Relaxed structures from a DFT study of these cases:
- a regular C-C bond with added 2 H near the interface of SiO2 on the polar faces of 4H-SiC (model 4)
- a regular C-C bond near the interface of SiO2 on the polar faces of 4H-SiC (model 4)

They can include metastable forms and reference structures, such as a clean host or a free molecule. Learned potentials proposed many of the starting structures, and made any amorphous part.

A periodic cell (C92H10O62Si118, charge +2), relaxed in r2SCAN:
282
Lattice="11.0972 0 0 -0.4268 11.089 0 -0.2095 -0.4619 25.8273" pbc="T T T"
C 8.884 4.12 0.64
C 10.21 9.216 0.561
C 1.643 0.393 0.708
C 9.737 1.122 0.718
C 6.713 1.915 0.689
C 0.759 3.328 0.712
C 7.173 9.962 0.682
C 4.178 10.665 0.738
C 3.768 2.573 0.828
C 5.922 4.714 0.809
C 2.947 5.533 0.78
C -0.044 6.278 0.762
C 8.046 7.03 0.788
C 5.071 7.735 0.823
C 2.18 8.559 0.761
Si 6.314 0.15 1.252
Si 0.35 1.606 1.342
Si 8.451 2.371 1.294
Si 10.592 4.568 1.338
Si 1.68 6.786 1.302
Si 9.769 7.519 1.307
Si 0.804 9.747 1.308
Si 8.917 10.459 1.256
Si 3.347 0.841 1.371
Si 2.478 3.816 1.352
Si 7.628 5.303 1.369
Si 4.646 6.005 1.359
Si 6.771 8.237 1.377
Si 5.445 3.055 1.513
Si 3.841 8.969 1.508
C 6.351 0.127 3.196
C 0.365 1.597 3.236
C 8.473 2.349 3.212
C 10.605 4.557 3.237
C 1.665 6.789 3.22
C 9.767 7.523 3.219
C 0.798 9.725 3.216
C 8.913 10.461 3.184
C 3.357 0.845 3.265
C 5.479 3.059 3.35
C 2.492 3.812 3.256
C 7.628 5.293 3.263
C 4.659 6.016 3.265
C 6.779 8.255 3.265
C 3.812 8.985 3.346
Si 9.752 1.103 3.835
Si -0.05 6.29 3.841
Si 10.186 9.238 3.843
Si 7.204 9.985 3.841
Si 1.645 0.361 3.86
Si 6.783 1.831 3.879
Si 3.762 2.572 3.904
Si 0.785 3.324 3.863
Si 8.906 4.061 3.867
Si 5.928 4.797 3.904
Si 2.935 5.541 3.858
Si 8.064 7.024 3.867
Si 5.088 7.742 3.907
Si 2.078 8.498 3.876
Si 4.231 10.725 3.887
C 9.756 1.102 5.745
C -0.054 6.282 5.744
C 10.187 9.242 5.745
C 7.205 9.983 5.75
C 1.649 0.364 5.757
C 6.784 1.835 5.776
C 3.779 2.576 5.786
C 0.79 3.319 5.757
C 8.909 4.054 5.764
C 5.93 4.798 5.786
C 2.934 5.541 5.754
C 8.059 7.018 5.763
C 5.079 7.753 5.788
C 2.076 8.501 5.766
C 4.227 10.723 5.777
Si 8.06 0.608 6.397
Si 5.075 1.35 6.405
Si 2.07 2.093 6.387
Si 10.185 2.822 6.389
Si 7.209 3.562 6.401
Si 4.215 4.306 6.383
Si 1.224 5.046 6.367
Si 9.337 5.782 6.376
Si 6.353 6.522 6.401
Si 3.362 7.265 6.383
Si 0.367 8.008 6.376
Si 8.48 8.748 6.376
Si 5.505 9.487 6.397
Si 2.512 10.229 6.383
Si 10.611 10.965 6.375
C -0.054 -0.118 8.282
C 8.059 0.609 8.308
C 5.078 1.346 8.312
C 2.077 2.101 8.286
C 10.188 2.821 8.309
C 7.212 3.562 8.31
C 4.221 4.3 8.274
C 1.227 5.044 8.266
C 9.332 5.779 8.28
C 6.341 6.521 8.296
C 3.363 7.263 8.282
C 0.368 8.008 8.282
C 8.478 8.746 8.283
C 5.504 9.487 8.309
C 2.515 10.23 8.286
Si 1.659 0.379 8.886
Si 9.759 1.094 8.931
Si 6.784 1.84 8.935
Si 3.792 2.581 8.889
Si 0.798 3.331 8.903
Si 8.918 4.06 8.924
Si 5.922 4.79 8.902
Si 2.941 5.527 8.866
Si -0.056 6.27 8.87
Si 8.046 7.014 8.886
Si 5.067 7.763 8.908
Si 2.086 8.501 8.88
Si 10.183 9.25 8.886
Si 7.213 9.978 8.93
Si 4.22 10.71 8.929
C 1.667 0.391 10.774
C 6.785 1.842 10.846
C 3.797 2.575 10.78
C 0.8 3.337 10.829
C 8.922 4.063 10.849
C 5.915 4.783 10.801
C 2.946 5.515 10.753
C -0.051 6.268 10.76
C 8.04 7.009 10.77
C 5.065 7.766 10.818
C 2.088 8.498 10.771
C 10.19 9.253 10.78
C 7.215 9.979 10.848
C 9.755 1.09 10.859
C 4.219 10.705 10.851
Si 1.667 6.756 11.323
Si 9.76 7.511 11.323
Si 3.375 0.876 11.432
Si 0.373 1.599 11.407
Si 5.48 3.057 11.443
Si 2.536 3.789 11.392
Si 7.612 5.287 11.421
Si 4.642 6.031 11.376
Si 6.783 8.252 11.431
Si 0.814 9.752 11.351
Si 6.36 0.117 11.481
Si 8.487 2.341 11.485
Si 10.624 4.581 11.466
Si 3.771 8.978 11.47
Si 8.919 10.442 11.508
C 1.697 6.702 13.177
C 9.755 7.503 13.152
C 0.856 9.797 13.208
C 0.365 1.608 13.3
C 7.569 5.269 13.323
C 4.624 6.036 13.271
C 6.793 8.24 13.334
C 6.36 0.116 13.388
C 3.411 1.029 13.366
C 8.472 2.352 13.419
C 5.322 3.008 13.374
C 2.654 3.677 13.359
C 10.657 4.601 13.521
C 3.75 8.976 13.465
C 8.936 10.407 13.572
C 3.802 2.564 13.805
Si 2.956 5.494 13.752
Si 8.104 7.01 13.838
Si 1.689 0.404 13.865
Si 0.865 3.291 13.859
Si 5.815 4.762 13.916
Si -0.005 6.471 13.911
Si 5.106 7.72 13.938
Si 1.931 8.44 13.915
Si 10.363 9.092 13.936
Si 9.772 1.105 13.997
Si 6.741 1.848 14.016
Si 8.857 4.099 14.032
Si 4.207 10.756 13.986
Si 7.142 9.932 14.081
H 3.803 2.567 14.9
C 0.44 7.972 15.163
O 1.501 0.394 15.532
O 5.537 4.89 15.548
O 8.457 6.966 15.45
O 10.053 1.247 15.647
O 6.938 1.913 15.643
O 2.615 5.677 15.567
H 1.833 6.289 15.568
O 5.356 7.489 15.561
O 4.249 10.685 15.63
O 0.943 2.97 15.681
O 8.616 4.329 15.661
O 6.752 9.839 15.702
Si 0.44 1.375 16.243
H 1.667 3.353 16.206
H 0.386 8.079 16.244
Si 8.472 5.726 16.5
Si 5.618 6.205 16.52
Si 5.441 10.2 16.634
Si 6.73 1.827 17.241
Si 2.912 5.587 17.31
O 7.046 5.985 17.288
O 9.803 5.715 17.408
O 4.325 6.309 17.531
O 6.276 0.334 17.592
O 5.484 2.809 17.557
O 1.428 6.132 17.616
O 0.588 1.425 17.807
O 3.191 4.083 17.782
O 4.833 9.187 17.762
O 8.019 2.048 18.202
Si -0.079 6.223 18.323
Si 4.453 3.381 18.642
O -0.418 7.771 18.614
O 10.46 10.382 19.161
Si 0.211 0.861 19.3
Si 4.564 9.613 19.327
O 3.635 2.284 19.436
O 3.926 -0.259 19.475
O 5.347 4.3 19.64
O 0.028 5.225 19.597
Si -0.049 8.959 19.664
O 1.557 8.994 19.744
O 10.098 1.801 19.817
Si 8.471 1.984 19.782
O 5.953 9.969 20.004
O 1.559 0.91 20.18
Si 3.182 0.961 20.22
O 2.229 6.46 20.222
O 4.001 8.349 20.174
O 7.889 3.398 20.36
Si 2.506 8.019 20.632
O 7.922 0.766 20.703
Si 6.409 3.904 20.841
Si 1.076 5.451 20.807
O 8.264 9.296 20.942
O 10.574 8.498 21.133
Si 7.055 10.344 21.089
O 1.819 4.155 21.424
O 5.775 2.603 21.55
O 8.559 6.76 21.717
O 3.64 1.106 21.765
O 6.513 5.164 21.836
Si 9.136 8.268 21.826
O 0.39 6.188 22.061
O 2.131 8.216 22.203
Si 4.577 2.176 22.531
O 6.542 10.08 22.601
Si 7.468 6.111 22.739
Si 2.458 4.381 22.927
O 3.809 3.534 22.96
Si 1.389 7.038 23.062
O 2.617 5.966 23.309
O 6.617 7.383 23.361
O 9.166 8.562 23.427
Si 6.234 8.95 23.735
O 5.22 1.543 23.877
O 8.211 5.169 23.867
O 4.627 9.039 23.937
O 7.66 2.545 24.041
O 2.96 -0.341 24.137
O 0.987 1.439 24.104
O 10.126 3.279 24.085
O 1.484 3.93 24.102
O -0.033 10.067 24.073
O 0.319 7.478 24.189
Si 10.362 8.692 24.529
Si 8.65 3.736 24.571
Si 1.464 0.01 24.679
Si 0.469 2.851 24.695
Si 6.282 2.275 24.864
Si 3.459 9.631 24.873
O 7.029 9.464 25.052
O 5.748 3.834 25.217
O 2.45 8.329 25.195
H 9.534 0.67 25.445
H 2.777 5.081 25.518
H -0.259 5.797 25.494
H 7.799 6.568 25.524
H 3.625 2.124 25.562
H 4.802 7.278 25.557

A periodic cell (C92H10O62Si118, charge +2), relaxed in r2SCAN:
282
Lattice="11.0972 0 0 -0.4268 11.089 0 -0.2095 -0.4619 25.8273" pbc="T T T"
C 8.89 4.118 0.648
C 10.215 9.213 0.553
C 1.649 0.391 0.709
C 9.742 1.122 0.719
C 6.72 1.917 0.694
C 0.767 3.327 0.713
C 7.178 9.964 0.68
C 4.184 10.663 0.74
C 3.774 2.572 0.831
C 5.926 4.715 0.814
C 2.95 5.531 0.78
C -0.04 6.277 0.76
C 8.049 7.03 0.791
C 5.073 7.734 0.824
C 2.184 8.557 0.761
Si 6.318 0.15 1.253
Si 0.355 1.605 1.342
Si 8.457 2.37 1.3
Si 10.598 4.567 1.34
Si 1.683 6.785 1.301
Si 9.772 7.518 1.305
Si 0.807 9.745 1.306
Si 8.922 10.458 1.253
Si 3.352 0.839 1.372
Si 2.483 3.815 1.354
Si 7.632 5.303 1.372
Si 4.648 6.005 1.361
Si 6.773 8.238 1.377
Si 5.449 3.055 1.517
Si 3.844 8.968 1.51
C 6.352 0.126 3.197
C 0.367 1.596 3.236
C 8.475 2.348 3.216
C 10.606 4.556 3.238
C 1.665 6.788 3.22
C 9.768 7.522 3.218
C 0.798 9.723 3.215
C 8.915 10.46 3.183
C 3.358 0.844 3.266
C 2.494 3.811 3.257
C 7.629 5.292 3.266
C 4.659 6.016 3.266
C 6.779 8.255 3.266
C 3.812 8.983 3.347
C 5.481 3.058 3.353
Si 9.754 1.102 3.835
Si -0.05 6.29 3.842
Si 10.187 9.237 3.843
Si 7.205 9.984 3.841
Si 1.645 0.36 3.86
Si 6.784 1.831 3.88
Si 3.762 2.571 3.905
Si 0.786 3.323 3.864
Si 8.907 4.061 3.869
Si 5.929 4.797 3.906
Si 2.935 5.54 3.859
Si 8.065 7.023 3.868
Si 5.088 7.741 3.908
Si 2.078 8.496 3.877
Si 4.232 10.724 3.888
C 9.754 1.1 5.744
C -0.056 6.281 5.745
C 10.185 9.24 5.746
C 7.203 9.982 5.75
C 1.647 0.362 5.758
C 6.782 1.835 5.777
C 3.777 2.575 5.787
C 0.787 3.318 5.758
C 8.907 4.054 5.766
C 5.928 4.797 5.788
C 2.931 5.541 5.755
C 8.057 7.018 5.765
C 5.076 7.752 5.789
C 2.073 8.499 5.767
C 4.225 10.72 5.778
Si 8.057 0.607 6.396
Si 5.073 1.348 6.403
Si 2.067 2.091 6.385
Si 10.182 2.821 6.388
Si 7.206 3.561 6.402
Si 4.212 4.306 6.383
Si 1.22 5.045 6.368
Si 9.335 5.781 6.38
Si 6.35 6.521 6.403
Si 3.359 7.264 6.385
Si 0.364 8.006 6.379
Si 8.478 8.747 6.377
Si 5.503 9.484 6.397
Si 2.509 10.225 6.384
Si 10.608 10.963 6.375
C -0.061 -0.12 8.282
C 8.053 0.608 8.306
C 5.074 1.343 8.308
C 2.07 2.099 8.283
C 10.181 2.818 8.305
C 7.205 3.562 8.311
C 4.215 4.302 8.274
C 1.22 5.043 8.268
C 9.329 5.779 8.285
C 6.337 6.521 8.298
C 3.358 7.262 8.284
C 0.362 8.007 8.286
C 8.473 8.745 8.284
C 5.5 9.483 8.309
C 2.509 10.225 8.289
Si 1.653 0.376 8.88
Si 9.751 1.093 8.928
Si 6.779 1.84 8.933
Si 3.788 2.58 8.879
Si 0.788 3.329 8.901
Si 8.912 4.058 8.925
Si 5.915 4.792 8.903
Si 2.932 5.527 8.87
Si -0.059 6.269 8.88
Si 8.042 7.014 8.889
Si 5.061 7.759 8.912
Si 2.079 8.495 8.887
Si 10.176 9.248 8.889
Si 7.207 9.977 8.929
Si 4.216 10.706 8.924
C 1.659 0.385 10.771
C 6.777 1.842 10.845
C 3.792 2.574 10.762
C 0.785 3.335 10.82
C 8.914 4.061 10.847
C 5.905 4.786 10.803
C 2.934 5.513 10.756
C -0.054 6.269 10.772
C 8.033 7.012 10.771
C 5.055 7.761 10.825
C 2.078 8.489 10.786
C 10.179 9.253 10.786
C 7.205 9.98 10.849
C 4.213 10.7 10.846
C 9.743 1.089 10.856
Si 9.754 7.509 11.333
Si 0.803 9.743 11.349
Si 3.375 0.877 11.399
Si 0.359 1.599 11.39
Si 5.471 3.059 11.435
Si 2.522 3.781 11.381
Si 7.606 5.288 11.417
Si 4.624 6.026 11.388
Si 1.662 6.745 11.355
Si 6.775 8.252 11.432
Si 6.35 0.12 11.477
Si 8.479 2.343 11.489
Si 10.614 4.583 11.477
Si 3.76 8.973 11.473
Si 8.906 10.444 11.511
C 1.697 6.687 13.232
C 9.749 7.507 13.161
C 0.843 9.793 13.215
C 3.409 1.033 13.335
C 0.35 1.595 13.288
C 2.629 3.658 13.303
C 7.563 5.273 13.311
C 4.599 6.029 13.291
C 6.779 8.247 13.333
C 6.339 0.126 13.39
C 8.465 2.352 13.432
C 5.309 3.013 13.361
C 10.641 4.602 13.508
C 3.735 8.976 13.468
C 8.912 10.413 13.585
Si 1.69 0.414 13.734
C 3.781 2.572 13.776
Si 2.938 5.445 13.796
Si 8.093 7.014 13.835
Si 0.841 3.284 13.887
Si 5.817 4.767 13.904
Si 5.094 7.718 13.934
Si 1.912 8.425 13.947
Si 9.768 1.102 14.006
Si 6.723 1.861 14.019
Si 8.851 4.11 14.032
Si -0.012 6.478 13.953
Si 10.333 9.1 13.957
Si 4.189 10.754 13.962
Si 7.114 9.941 14.084
H 3.768 2.581 14.87
C 0.381 8.021 15.172
O 5.611 4.895 15.534
O 8.423 6.974 15.45
O 5.368 7.504 15.549
O 1.58 0.494 15.552
O 10.125 1.235 15.649
O 6.892 1.941 15.649
O 0.979 3.063 15.591
O 2.727 5.12 15.612
O 4.14 10.714 15.626
H 2.183 4.286 15.66
O 8.602 4.34 15.661
O 6.675 9.892 15.701
H 2.385 0.244 16.045
Si 0.458 1.653 16.241
H 0.363 8.071 16.255
Si 8.446 5.738 16.506
Si 5.612 6.209 16.5
Si 5.368 10.248 16.631
Si 6.663 1.887 17.249
Si 2.874 5.544 17.307
O 7.024 6.007 17.304
O 9.775 5.73 17.41
O 4.267 6.325 17.427
O 1.407 6.159 17.525
O 6.138 0.408 17.579
O 5.464 2.924 17.57
O 0.672 1.489 17.79
O 4.795 9.213 17.752
O 3.154 4.165 18.065
O 7.965 2.042 18.209
Si -0.07 6.232 18.277
O -0.414 7.779 18.595
Si 4.47 3.438 18.735
O 10.523 10.404 19.11
Si 0.249 0.889 19.267
Si 4.558 9.614 19.329
O 3.894 -0.287 19.489
O 3.758 2.246 19.492
O 0.059 5.227 19.548
Si -0.029 8.966 19.635
O 5.399 4.324 19.721
O 1.577 8.974 19.718
O 10.105 1.801 19.751
Si 8.476 1.976 19.773
O 5.953 10.001 19.979
O 1.58 0.953 20.17
Si 3.204 0.956 20.248
O 2.259 6.45 20.195
O 4.026 8.34 20.175
O 7.926 3.383 20.39
Si 2.524 8.005 20.614
O 7.958 0.753 20.703
Si 1.096 5.445 20.767
Si 6.456 3.889 20.9
O 8.251 9.272 20.915
O 10.58 8.534 21.11
Si 7.059 10.337 21.075
O 1.822 4.148 21.406
O 5.812 2.581 21.591
O 8.588 6.758 21.727
O 3.656 1.078 21.796
Si 9.149 8.275 21.809
O 6.561 5.139 21.902
O 0.4 6.193 22.013
O 2.14 8.21 22.182
Si 4.59 2.164 22.547
O 6.544 10.07 22.587
Si 7.51 6.116 22.768
O 3.81 3.524 22.947
Si 2.459 4.373 22.91
Si 1.388 7.031 23.032
O 2.614 5.96 23.288
O 6.645 7.385 23.377
O 9.177 8.586 23.408
Si 6.246 8.951 23.735
O 5.22 1.54 23.902
O 8.262 5.187 23.9
O 4.639 9.032 23.941
O 7.663 2.56 24.045
O 2.974 -0.345 24.14
O 1.006 1.437 24.105
O 10.133 3.26 24.091
O 1.487 3.929 24.09
O -0.015 10.065 24.07
O 0.32 7.472 24.161
Si 10.371 8.691 24.517
Si 8.666 3.736 24.583
Si 1.478 0.007 24.68
Si 0.481 2.847 24.695
Si 6.29 2.281 24.873
Si 3.469 9.625 24.875
O 7.037 9.479 25.05
O 5.752 3.839 25.222
O 2.453 8.327 25.195
H 9.537 0.672 25.446
H 2.779 5.079 25.517
H -0.255 5.797 25.493
H 7.8 6.567 25.528
H 3.63 2.123 25.565
H 4.804 7.276 25.559

A periodic cell (C92H10O62Si118, charge +1, net moment 1 μB), relaxed in r2SCAN:
282
Lattice="11.0972 0 0 -0.4268 11.089 0 -0.2095 -0.4619 25.8273" pbc="T T T"
C 10.211 9.209 0.549
C 8.882 4.112 0.64
C 1.644 0.387 0.705
C 9.736 1.116 0.716
C 6.71 1.909 0.684
C 0.76 3.323 0.707
C 7.174 9.956 0.691
C 4.178 10.658 0.738
C 3.767 2.568 0.826
C 5.918 4.708 0.805
C 2.945 5.528 0.774
C -0.045 6.273 0.756
C 8.044 7.026 0.786
C 5.069 7.73 0.824
C 2.179 8.553 0.762
Si 6.313 0.144 1.257
Si 0.35 1.601 1.342
Si 8.449 2.364 1.296
Si 10.592 4.563 1.338
Si 1.678 6.781 1.302
Si 9.768 7.514 1.305
Si 0.803 9.741 1.308
Si 8.919 10.453 1.258
Si 3.347 0.836 1.374
Si 2.478 3.811 1.353
Si 7.625 5.298 1.367
Si 4.643 6 1.36
Si 6.769 8.231 1.384
Si 5.443 3.05 1.514
Si 3.84 8.964 1.513
C 6.35 0.124 3.196
C 0.365 1.595 3.231
C 8.471 2.345 3.21
C 10.603 4.554 3.232
C 1.663 6.786 3.217
C 9.765 7.521 3.214
C 0.796 9.722 3.212
C 8.913 10.457 3.181
C 3.356 0.842 3.264
C 5.478 3.055 3.348
C 2.491 3.809 3.253
C 7.625 5.29 3.259
C 4.656 6.013 3.263
C 6.777 8.251 3.266
C 3.811 8.982 3.347
Si 9.752 1.1 3.837
Si -0.052 6.288 3.843
Si 10.185 9.235 3.846
Si 7.204 9.981 3.845
Si 1.643 0.359 3.864
Si 6.78 1.829 3.884
Si 3.76 2.57 3.909
Si 0.784 3.321 3.866
Si 8.904 4.058 3.868
Si 5.925 4.795 3.908
Si 2.933 5.538 3.862
Si 8.063 7.02 3.87
Si 5.086 7.738 3.912
Si 2.076 8.495 3.88
Si 4.23 10.723 3.893
C 9.754 1.1 5.74
C -0.057 6.282 5.739
C 10.186 9.241 5.742
C 7.204 9.981 5.747
C 1.648 0.364 5.755
C 6.781 1.834 5.776
C 3.777 2.575 5.784
C 0.787 3.319 5.753
C 8.906 4.054 5.758
C 5.926 4.796 5.785
C 2.931 5.541 5.751
C 8.057 7.017 5.761
C 5.077 7.751 5.786
C 2.073 8.501 5.763
C 4.226 10.722 5.777
Si 8.059 0.606 6.399
Si 5.07 1.351 6.414
Si 2.068 2.094 6.395
Si 10.182 2.822 6.389
Si 7.206 3.561 6.405
Si 4.209 4.305 6.391
Si 1.22 5.047 6.372
Si 9.336 5.781 6.38
Si 6.35 6.52 6.405
Si 3.359 7.266 6.388
Si 0.366 8.007 6.381
Si 8.481 8.747 6.38
Si 5.503 9.484 6.401
Si 2.511 10.228 6.389
Si 10.611 10.965 6.38
C -0.052 -0.116 8.28
C 8.059 0.607 8.303
C 5.072 1.35 8.316
C 2.073 2.106 8.285
C 10.181 2.821 8.294
C 7.207 3.561 8.308
C 4.213 4.303 8.276
C 1.221 5.048 8.259
C 9.331 5.78 8.277
C 6.339 6.518 8.296
C 3.36 7.269 8.276
C 0.367 8.01 8.279
C 8.48 8.746 8.281
C 5.505 9.485 8.306
C 2.515 10.233 8.284
Si 1.663 0.385 8.898
Si 9.761 1.096 8.93
Si 6.782 1.837 8.933
Si 3.78 2.587 8.917
Si 0.788 3.336 8.911
Si 8.917 4.06 8.923
Si 5.912 4.787 8.905
Si 2.93 5.535 8.88
Si -0.055 6.273 8.884
Si 8.047 7.014 8.888
Si 5.062 7.759 8.913
Si 2.083 8.505 8.89
Si 10.188 9.253 8.895
Si 7.214 9.975 8.929
Si 4.22 10.709 8.936
C 2.931 5.531 10.741
C 1.677 0.402 10.775
C 9.761 1.091 10.845
C 6.788 1.835 10.844
C 3.776 2.591 10.806
C 0.777 3.345 10.795
C 8.917 4.069 10.839
C 5.904 4.777 10.804
C -0.053 6.278 10.764
C 8.04 7.012 10.766
C 5.062 7.757 10.816
C 2.082 8.509 10.77
C 10.197 9.261 10.781
C 7.221 9.974 10.843
C 4.226 10.701 10.851
Si 9.765 7.521 11.335
Si 3.386 0.883 11.448
Si 0.385 1.624 11.413
Si 5.466 3.042 11.431
Si 7.604 5.288 11.398
Si 4.607 6.021 11.383
Si 1.664 6.768 11.357
Si 6.78 8.248 11.424
Si 0.823 9.772 11.373
Si 6.366 0.104 11.47
Si 8.504 2.342 11.462
Si 2.479 3.829 11.468
Si 10.628 4.592 11.49
Si 3.763 8.967 11.47
Si 8.928 10.448 11.508
C 1.667 6.798 13.198
C 9.738 7.538 13.159
C 0.861 9.857 13.224
C 0.383 1.648 13.275
C 2.381 3.913 13.266
C 7.527 5.269 13.305
C 4.577 6.006 13.275
C 6.784 8.235 13.331
C 6.387 0.087 13.412
C 3.499 0.942 13.377
C 8.521 2.352 13.406
C 5.407 2.926 13.398
C 3.755 8.927 13.444
C 10.58 4.656 13.511
C 8.94 10.424 13.551
Si 5.775 4.733 13.792
Si 8.099 7.012 13.813
Si 1.715 0.476 13.886
Si 6.819 1.817 13.9
Si 2.847 5.515 13.857
Si -0.007 6.518 13.941
Si 5.09 7.679 13.897
Si 1.893 8.473 13.946
Si 10.364 9.135 13.947
Si 9.841 1.107 13.991
C 4.163 2.2 13.958
Si 0.825 3.366 13.955
Si 8.859 4.134 13.955
Si 4.216 10.665 13.969
Si 7.181 9.915 14.071
H 3.876 2.458 14.971
C 0.371 8.05 15.175
O 8.414 6.91 15.439
O 1.542 0.543 15.536
O 2.834 5.543 15.518
O 5.395 7.451 15.531
O 10.061 1.228 15.636
O 0.818 3.105 15.619
O 8.503 4.26 15.649
O 5.546 4.831 15.577
O 4.238 10.53 15.613
O 7.17 2.104 15.737
O 6.801 9.851 15.716
H 7.816 2.908 15.757
H 5.551 4 16.127
Si 0.474 1.608 16.173
H 0.349 8.112 16.257
Si 8.434 5.701 16.497
Si 5.562 6.272 16.588
Si 5.453 10.148 16.601
Si 2.843 5.533 17.116
Si 6.704 1.849 17.349
O 6.999 5.945 17.295
O 9.746 5.67 17.409
O 6.147 0.394 17.481
O 5.52 2.966 17.462
O 1.391 6.102 17.542
O 4.265 6.3 17.531
O 0.541 1.511 17.766
O 4.958 9.152 17.794
O 3.194 4.133 17.877
O 7.945 2.01 18.34
Si -0.073 6.197 18.253
Si 4.452 3.459 18.647
O -0.428 7.748 18.571
O 10.507 10.39 19.12
Si 0.245 0.884 19.217
Si 4.587 9.6 19.332
O 3.908 -0.311 19.413
O 3.823 2.217 19.389
O 5.431 4.291 19.642
O 0.02 5.229 19.562
Si -0.039 8.945 19.603
O 1.568 8.958 19.71
O 10.126 1.778 19.838
Si 8.518 1.972 19.898
O 5.935 10.084 20.025
O 1.607 0.955 20.09
Si 3.222 0.944 20.158
O 2.251 6.442 20.211
O 4.03 8.343 20.188
O 7.947 3.396 20.456
Si 2.518 7.998 20.606
O 7.981 0.762 20.825
Si 1.075 5.445 20.76
Si 6.444 3.895 20.881
O 8.218 9.249 20.925
O 10.56 8.505 21.078
Si 7.058 10.34 21.125
O 1.802 4.142 21.394
O 5.79 2.596 21.568
O 3.669 1.073 21.714
O 8.569 6.741 21.722
Si 9.142 8.254 21.798
O 6.514 5.159 21.869
O 0.388 6.184 22.022
O 2.134 8.208 22.178
Si 4.57 2.15 22.515
O 6.54 10.058 22.626
Si 7.486 6.103 22.757
O 3.775 3.496 22.933
Si 2.435 4.365 22.897
Si 1.385 7.026 23.025
O 2.611 5.95 23.277
O 6.631 7.368 23.381
O 9.18 8.568 23.398
Si 6.235 8.929 23.756
O 5.207 1.532 23.871
O 8.233 5.159 23.877
O 4.628 9.016 23.948
O 7.647 2.542 24.038
O 2.969 -0.351 24.132
O 1.009 1.435 24.101
O 10.117 3.239 24.084
O 1.46 3.935 24.079
O -0.025 10.065 24.067
O 0.323 7.471 24.161
Si 10.369 8.686 24.513
Si 8.651 3.717 24.577
Si 1.473 0.003 24.678
Si 0.471 2.841 24.691
Si 6.269 2.268 24.861
Si 3.46 9.621 24.878
O 7.035 9.451 25.063
O 5.736 3.828 25.212
O 2.445 8.325 25.197
H 9.533 0.664 25.443
H 2.773 5.075 25.512
H -0.258 5.794 25.489
H 7.793 6.568 25.523
H 3.622 2.118 25.56
H 4.8 7.272 25.559
